Relaxed structures: Pm-3m Ni3Ge(100) on I4/mmm Bi2O2Se(112)

6 cells of Ni3Ge(100) on 2 of Bi2O2Se(112), with [010] along [11-1]; the film is strained by +4.0% and −4.9% in the plane and +1.2% along its normal. The learned potential PET-MAD placed the film on the substrate, for up to three pairs of terminations. DFT then relaxed up to 6 Å on each side of the interface, with the rest of the substrate held and the rest of the film rigid, and the same atoms of each slab alone.

The strained slab of Pm-3m Ni3Ge(100) alone (24 Ge and 72 Ni atoms), relaxed in r2SCAN+rVV10:
96
Lattice="0 6.7008 0 -10.987 0 0 0 0 25.6" pbc="T T F"
Ni -10.075 1.291 6.619
Ni -6.412 1.291 6.619
Ni -2.75 1.291 6.619
Ni -10.075 4.642 6.619
Ni -6.412 4.642 6.619
Ni -2.75 4.642 6.619
Ni -8.243 2.967 6.663
Ni -4.581 2.967 6.663
Ni -0.919 2.967 6.663
Ni -8.243 6.317 6.663
Ni -4.581 6.317 6.663
Ni -0.919 6.317 6.663
Ge -8.243 1.291 8.32
Ge -4.581 1.291 8.32
Ge -0.919 1.291 8.32
Ge -8.243 4.642 8.32
Ge -4.581 4.642 8.32
Ge -0.919 4.642 8.32
Ni -10.075 2.966 8.352
Ni -6.412 2.966 8.352
Ni -2.75 2.966 8.352
Ni -10.075 6.317 8.352
Ni -6.412 6.317 8.352
Ni -2.75 6.317 8.352
Ni -10.075 1.291 10.108
Ni -6.412 1.291 10.108
Ni -2.75 1.291 10.108
Ni -8.243 2.966 10.121
Ni -4.581 2.966 10.121
Ni -0.919 2.966 10.121
Ni -10.075 4.642 10.108
Ni -6.412 4.642 10.108
Ni -2.75 4.642 10.108
Ni -8.243 6.317 10.121
Ni -4.581 6.317 10.121
Ni -0.919 6.317 10.121
Ge -8.243 1.291 11.891
Ge -4.581 1.291 11.891
Ge -0.919 1.291 11.891
Ni -10.075 2.966 11.891
Ni -6.412 2.966 11.891
Ni -2.75 2.966 11.891
Ge -8.243 4.641 11.891
Ge -4.581 4.641 11.891
Ge -0.919 4.641 11.891
Ni -10.075 6.317 11.891
Ni -6.412 6.317 11.891
Ni -2.75 6.317 11.891
Ni -10.075 1.291 13.675
Ni -6.412 1.291 13.675
Ni -2.75 1.291 13.675
Ni -8.243 2.966 13.675
Ni -4.581 2.966 13.675
Ni -0.919 2.966 13.675
Ni -10.075 4.641 13.675
Ni -6.412 4.641 13.675
Ni -2.75 4.641 13.675
Ni -8.243 6.317 13.675
Ni -4.581 6.317 13.675
Ni -0.919 6.317 13.675
Ge -8.245 1.291 15.432
Ge -4.582 1.291 15.432
Ge -0.92 1.291 15.432
Ge -8.245 4.641 15.432
Ge -4.582 4.641 15.432
Ge -0.92 4.641 15.432
Ni -10.079 2.967 15.451
Ni -6.417 2.967 15.451
Ni -2.754 2.967 15.451
Ni -10.079 6.317 15.451
Ni -6.417 6.317 15.451
Ni -2.754 6.317 15.451
Ni -10.072 1.291 17.236
Ni -6.41 1.291 17.236
Ni -2.747 1.291 17.236
Ni -8.242 2.966 17.218
Ni -4.58 2.966 17.218
Ni -0.917 2.966 17.218
Ni -10.072 4.642 17.236
Ni -6.41 4.642 17.236
Ni -2.747 4.642 17.236
Ni -8.242 6.316 17.218
Ni -4.58 6.316 17.218
Ni -0.917 6.316 17.218
Ge -8.239 1.291 18.962
Ge -4.577 1.291 18.962
Ge -0.914 1.291 18.962
Ni -10.073 2.966 18.973
Ni -6.411 2.966 18.973
Ni -2.748 2.966 18.973
Ge -8.239 4.641 18.962
Ge -4.577 4.641 18.962
Ge -0.914 4.641 18.962
Ni -10.073 6.317 18.973
Ni -6.411 6.317 18.973
Ni -2.748 6.317 18.973

The interface (36 Bi, 24 Ge, 72 Ni, 36 O and 18 Se atoms), relaxed in r2SCAN+rVV10:
186
Lattice="0 6.7008 0 -10.987 0 0 0 0 50.4" pbc="T T F"
Bi -8.242 0.804 7.57
Bi -2.749 0.804 7.57
Se -5.501 2.231 7.931
Se -0.007 2.231 7.931
O -9.552 5.794 7.908
O -6.933 5.794 7.907
O -4.059 5.794 7.908
O -1.439 5.794 7.907
Bi -8.243 4.15 8.543
Bi -2.75 4.15 8.543
Bi -5.495 6.309 9.494
Bi -0.002 6.309 9.494
Se -8.241 1.183 10.295
Se -2.748 1.183 10.295
O -9.591 4.517 10.313
O -6.894 4.517 10.311
O -4.098 4.517 10.313
O -1.4 4.517 10.311
Bi -5.492 2.854 10.997
Bi 0.001 2.854 10.997
Bi -8.24 5.119 12.092
Bi -2.747 5.119 12.092
Se -5.494 0.055 12.828
Se 0 0.055 12.828
O -9.614 3.405 12.828
O -6.867 3.405 12.828
O -4.12 3.405 12.828
O -1.373 3.405 12.828
Bi -8.24 1.692 13.564
Bi -2.747 1.692 13.564
Bi -5.494 3.993 14.597
Bi 0 3.993 14.597
O -9.614 2.279 15.333
O -6.867 2.279 15.333
O -4.12 2.279 15.333
O -1.373 2.279 15.333
Se -8.24 5.63 15.333
Se -2.747 5.63 15.333
Bi -5.494 0.566 16.069
Bi 0 0.566 16.069
Bi -8.24 2.867 17.103
Bi -2.747 2.867 17.103
O -9.614 1.153 17.839
O -6.867 1.153 17.839
O -4.12 1.153 17.839
O -1.373 1.153 17.839
Se -5.494 4.504 17.839
Se 0 4.504 17.839
Bi -8.24 6.141 18.574
Bi -2.747 6.141 18.574
Bi -5.494 1.741 19.608
Bi 0 1.741 19.608
O -9.614 0.027 20.344
O -6.867 0.027 20.344
O -4.12 0.027 20.344
O -1.373 0.027 20.344
Se -8.24 3.378 20.344
Se -2.747 3.378 20.344
Bi -5.494 5.015 21.08
Bi 0 5.015 21.08
Bi -8.24 0.615 22.114
Bi -2.747 0.615 22.114
Se -5.494 2.252 22.849
Se 0 2.252 22.849
O -9.614 5.602 22.849
O -6.867 5.602 22.849
O -4.12 5.602 22.849
O -1.373 5.602 22.849
Bi -8.24 3.882 23.596
Bi -2.746 3.889 23.623
Bi -10.984 6.201 24.574
Bi -5.496 6.202 24.574
Se -8.239 1.092 25.179
Se -2.747 1.144 25.166
O -9.614 4.483 25.384
O -6.864 4.483 25.383
O -4.102 4.493 25.406
O -1.39 4.493 25.405
Bi -5.482 2.814 26.181
Bi -0.009 2.813 26.179
Bi -8.239 4.833 27.183
Bi -2.746 4.937 27.212
O -9.548 3.199 27.763
O -6.93 3.2 27.766
Se -5.362 0.065 27.949
Se -0.129 0.065 27.949
Bi -2.745 1.534 28.038
O -4.129 3.336 27.968
O -1.362 3.336 27.963
Bi -8.239 1.403 28.112
Ni -4.681 0.126 30.288
Ni -0.805 0.125 30.288
Ni -4.572 3.547 30.269
Ni -0.914 3.548 30.274
Ni -8.236 0.198 30.545
Ni -8.236 3.529 30.51
Ge -10.02 5.189 30.534
Ge -6.452 5.188 30.533
Ge -2.743 5.233 30.529
Ge -10.092 1.866 30.623
Ge -6.38 1.867 30.622
Ge -2.743 1.869 30.741
Ni -2.743 0.129 32.248
Ni -4.574 1.847 32.208
Ni -0.911 1.847 32.209
Ni -4.587 5.197 32.172
Ni -0.899 5.198 32.174
Ni -10.072 0.161 32.284
Ni -6.401 0.161 32.283
Ni -8.236 1.863 32.297
Ni -10.083 3.542 32.276
Ni -6.389 3.542 32.276
Ni -2.743 3.589 32.265
Ni -8.236 5.197 32.286
Ni -8.236 0.175 34.037
Ni -4.564 0.168 34.005
Ni -0.922 0.169 34.006
Ni -8.236 3.53 34.036
Ni -4.567 3.532 34.009
Ni -0.919 3.532 34.009
Ge -10.075 1.852 34.076
Ge -6.397 1.852 34.076
Ge -2.743 1.852 34.061
Ge -10.077 5.201 34.082
Ge -6.396 5.201 34.082
Ge -2.743 5.205 34.085
Ni -10.068 0.176 35.819
Ni -6.405 0.176 35.819
Ni -2.743 0.176 35.819
Ni -8.236 1.851 35.819
Ni -4.574 1.851 35.819
Ni -0.912 1.851 35.819
Ni -10.068 3.526 35.819
Ni -6.405 3.526 35.819
Ni -2.743 3.526 35.819
Ni -8.236 5.201 35.819
Ni -4.574 5.201 35.819
Ni -0.912 5.201 35.819
Ni -8.236 0.176 37.602
Ni -4.574 0.176 37.602
Ni -0.912 0.176 37.602
Ge -10.068 1.851 37.602
Ge -6.405 1.851 37.602
Ge -2.743 1.851 37.602
Ni -8.236 3.526 37.602
Ni -4.574 3.526 37.602
Ni -0.912 3.526 37.602
Ge -10.068 5.201 37.602
Ge -6.405 5.201 37.602
Ge -2.743 5.201 37.602
Ni -10.071 0.175 39.368
Ni -6.409 0.175 39.368
Ni -2.747 0.175 39.368
Ni -8.242 1.851 39.381
Ni -4.579 1.851 39.381
Ni -0.917 1.851 39.381
Ni -10.071 3.526 39.368
Ni -6.409 3.526 39.368
Ni -2.747 3.526 39.368
Ni -8.242 5.202 39.381
Ni -4.579 5.202 39.381
Ni -0.917 5.202 39.381
Ni -8.235 0.177 41.154
Ni -4.573 0.177 41.154
Ni -0.911 0.177 41.154
Ge -10.069 1.85 41.152
Ge -6.407 1.85 41.152
Ge -2.745 1.85 41.152
Ni -8.235 3.528 41.154
Ni -4.573 3.528 41.154
Ni -0.911 3.528 41.154
Ge -10.069 5.201 41.152
Ge -6.407 5.201 41.152
Ge -2.745 5.201 41.152
Ni -10.066 0.174 42.813
Ni -6.404 0.174 42.813
Ni -2.741 0.174 42.813
Ni -10.066 3.525 42.813
Ni -6.404 3.525 42.813
Ni -2.741 3.525 42.813
Ni -8.236 1.853 42.867
Ni -4.574 1.853 42.867
Ni -0.911 1.853 42.867
Ni -8.236 5.203 42.867
Ni -4.574 5.203 42.867
Ni -0.911 5.203 42.867

The strained slab of Pm-3m Ni3Ge(100) alone (24 Ge and 72 Ni atoms), relaxed in r2SCAN+rVV10:
96
Lattice="0 6.7008 0 -10.987 0 0 0 0 25.6" pbc="T T F"
Ni -8.236 0.193 6.596
Ni -4.575 0.171 6.596
Ni -0.912 0.172 6.596
Ge -10.072 1.855 6.608
Ge -6.4 1.854 6.609
Ge -2.743 1.854 6.609
Ni -8.238 3.516 6.596
Ni -4.574 3.538 6.596
Ni -0.912 3.536 6.596
Ge -10.063 5.205 6.609
Ge -6.41 5.205 6.608
Ge -2.742 5.205 6.608
Ni -4.574 1.854 8.343
Ni -0.913 1.854 8.344
Ni -8.237 5.205 8.339
Ni -10.068 0.181 8.366
Ni -6.406 0.179 8.367
Ni -2.743 0.178 8.366
Ni -8.236 1.854 8.358
Ni -10.068 3.528 8.367
Ni -6.405 3.53 8.366
Ni -2.743 3.531 8.367
Ni -4.575 5.205 8.354
Ni -0.91 5.205 8.353
Ni -8.236 0.173 10.137
Ni -4.574 0.182 10.137
Ni -0.911 0.182 10.137
Ni -8.236 3.535 10.137
Ni -4.574 3.526 10.137
Ni -0.911 3.527 10.137
Ge -10.065 1.854 10.168
Ge -6.407 1.854 10.168
Ge -2.742 1.854 10.166
Ge -10.069 5.205 10.167
Ge -6.402 5.205 10.167
Ge -2.742 5.205 10.168
Ni -10.066 0.179 11.927
Ni -6.404 0.179 11.927
Ni -2.742 0.179 11.927
Ni -8.235 1.854 11.927
Ni -4.573 1.854 11.927
Ni -0.911 1.854 11.927
Ni -10.066 3.529 11.927
Ni -6.404 3.529 11.927
Ni -2.742 3.529 11.927
Ni -8.235 5.205 11.927
Ni -4.573 5.205 11.927
Ni -0.911 5.205 11.927
Ni -8.235 0.179 13.71
Ni -4.573 0.179 13.71
Ni -0.911 0.179 13.71
Ge -10.066 1.854 13.71
Ge -6.404 1.854 13.71
Ge -2.742 1.854 13.71
Ni -8.235 3.529 13.71
Ni -4.573 3.529 13.71
Ni -0.911 3.529 13.71
Ge -10.066 5.205 13.71
Ge -6.404 5.205 13.71
Ge -2.742 5.205 13.71
Ni -10.07 0.179 15.476
Ni -6.408 0.179 15.476
Ni -2.745 0.179 15.476
Ni -8.241 1.855 15.489
Ni -4.578 1.855 15.489
Ni -0.916 1.855 15.489
Ni -10.07 3.529 15.476
Ni -6.408 3.529 15.476
Ni -2.745 3.529 15.476
Ni -8.241 5.205 15.489
Ni -4.578 5.205 15.489
Ni -0.916 5.205 15.489
Ni -8.234 0.181 17.262
Ni -4.572 0.181 17.262
Ni -0.909 0.181 17.262
Ge -10.068 1.854 17.26
Ge -6.406 1.854 17.26
Ge -2.744 1.854 17.26
Ni -8.234 3.531 17.262
Ni -4.572 3.531 17.262
Ni -0.909 3.531 17.262
Ge -10.068 5.204 17.26
Ge -6.406 5.204 17.26
Ge -2.744 5.204 17.26
Ni -10.065 0.178 18.921
Ni -6.403 0.178 18.921
Ni -2.74 0.178 18.921
Ni -10.065 3.528 18.921
Ni -6.403 3.528 18.921
Ni -2.74 3.528 18.921
Ni -8.235 1.856 18.975
Ni -4.573 1.856 18.975
Ni -0.91 1.856 18.975
Ni -8.235 5.207 18.975
Ni -4.573 5.207 18.975
Ni -0.91 5.207 18.975
